Relaxed structures: In0.3125Ga0.6875As/Al0.8125Ga0.1875As0.875Sb0.125 on GaAs(001)

Each layer is strained to the substrate's lattice, and an alloy is one quasirandom cell.

Bulk Al0.8125Ga0.1875As0.875Sb0.125, strained in its (001) plane (13 Al, 14 As, 3 Ga and 2 Sb atoms), relaxed in r2SCAN+rVV10:
32
Lattice="7.9917 0 0 0 7.9917 0 0 0 11.5876" pbc="T T T"
Al 3.993 0.009 0.708
Al 0.016 3.996 0.745
Al 3.98 3.985 0.727
Al 0.001 7.989 0.726
As 2.011 0.019 2.145
As 5.978 0.02 2.143
As 2.012 3.972 2.143
As 5.979 3.978 2.144
Ga 2.073 5.977 3.514
Ga 5.909 5.995 3.538
Al 2.003 2.013 3.598
Al 5.987 1.999 3.616
As 0.015 2.03 5.034
As 3.98 2.018 5.041
Sb 0.01 5.98 5.048
As 3.975 5.973 5.031
Al 3.903 7.99 6.422
Al 0.107 0.112 6.519
Al 3.989 3.994 6.512
Al 0 3.901 6.609
As 2.03 0.02 7.999
Sb 5.976 0.007 7.987
As 2.018 3.978 7.993
As 5.969 3.977 7.991
Al 2.016 2.004 9.445
Ga 1.999 5.989 9.42
Al 5.979 2.087 9.526
Al 5.995 5.894 9.501
As 0.02 2.011 10.894
As 3.977 2.011 10.899
As 0.018 5.978 10.893
As 3.98 5.979 10.892

A superlattice of the two layers (19 Al, 45 As, 20 Ga, 9 In and 3 Sb atoms), relaxed in r2SCAN:
96
Lattice="7.9917 0 0 0 7.9917 0 0 0 35.1429" pbc="T T T"
Ga 3.964 4.014 0.725
In 3.967 7.982 0.727
In 0.036 0.076 0.831
In 0.031 3.92 0.824
As 5.876 4.068 2.238
As 5.968 7.924 2.341
As 2.112 3.978 2.362
As 2.033 0.028 2.461
Ga 5.977 5.972 3.749
In 5.955 2.026 3.821
Ga 2.013 5.979 3.799
Ga 2.045 2.022 3.855
As 4.02 5.989 5.209
As 7.966 5.976 5.184
As 0.083 2.011 5.309
As 3.917 2.002 5.381
Ga 4.003 4.043 6.686
Ga 7.985 4.03 6.669
Ga 4.002 7.943 6.681
Ga 7.984 7.954 6.666
As 1.995 4.099 8.039
As 5.994 4.001 8.108
As 2.006 7.886 8.057
As 5.98 7.989 8.126
Ga 2.013 5.978 9.539
Ga 5.978 5.981 9.547
In 2.018 2.009 9.552
Ga 5.97 2.015 9.555
As 0.014 5.991 10.894
As 7.894 1.992 11.015
As 3.98 5.912 10.986
As 4.087 2.096 11.11
In 0.008 4.036 12.576
Ga 3.995 4.046 12.577
In 0.011 7.943 12.578
In 3.99 7.959 12.58
As 2.088 4.003 14.134
As 5.904 4.123 14.077
As 1.999 0 14.233
As 5.999 7.87 14.172
Ga 2.01 2.022 15.595
In 5.992 2.023 15.578
Ga 2.016 5.976 15.606
Ga 5.974 5.974 15.642
As 0.006 5.971 17.034
As 0.092 2.013 17.104
As 3.91 1.997 17.096
As 3.988 5.991 17.067
Al 3.975 0.004 18.476
Al 0.01 4.009 18.494
Al 3.988 3.989 18.468
Al 0.02 7.972 18.471
As 2.005 0.002 19.912
As 5.984 0.023 19.873
As 2.015 3.986 19.878
As 5.978 3.973 19.886
Al 2.002 2.019 21.325
Al 5.988 1.995 21.349
Ga 2.073 5.967 21.272
Ga 5.908 5.997 21.268
As 0.016 2.033 22.758
As 3.979 2.018 22.766
Sb 0.003 5.979 22.783
As 3.982 5.97 22.769
Al 3.904 0 24.144
Al 0.109 0.117 24.237
Al 3.991 3.99 24.238
Al 7.988 3.899 24.332
As 2.029 0.019 25.71
Sb 5.979 0.006 25.702
As 2.015 3.978 25.707
As 5.971 3.974 25.711
Al 2.01 2.001 27.149
Ga 1.995 5.99 27.128
Al 5.983 2.085 27.234
Al 5.999 5.893 27.211
As 0.021 2.004 28.601
As 3.974 2.013 28.587
As 0.019 5.983 28.606
As 3.979 5.977 28.586
Al 3.997 0.012 29.972
Al 7.99 -0.001 30.031
Al 0.022 3.993 30.028
Al 3.973 3.983 29.999
As 2.035 0.031 31.417
As 5.956 0.021 31.429
As 2.016 3.963 31.427
As 5.974 3.973 31.397
Ga 2.1 5.987 32.768
Ga 5.888 5.976 32.799
Al 2.018 2.005 32.894
Al 5.967 2.016 32.886
As 7.989 1.995 34.242
Sb 0.018 5.998 34.241
As 3.99 2.092 34.344
As 3.971 5.91 34.306
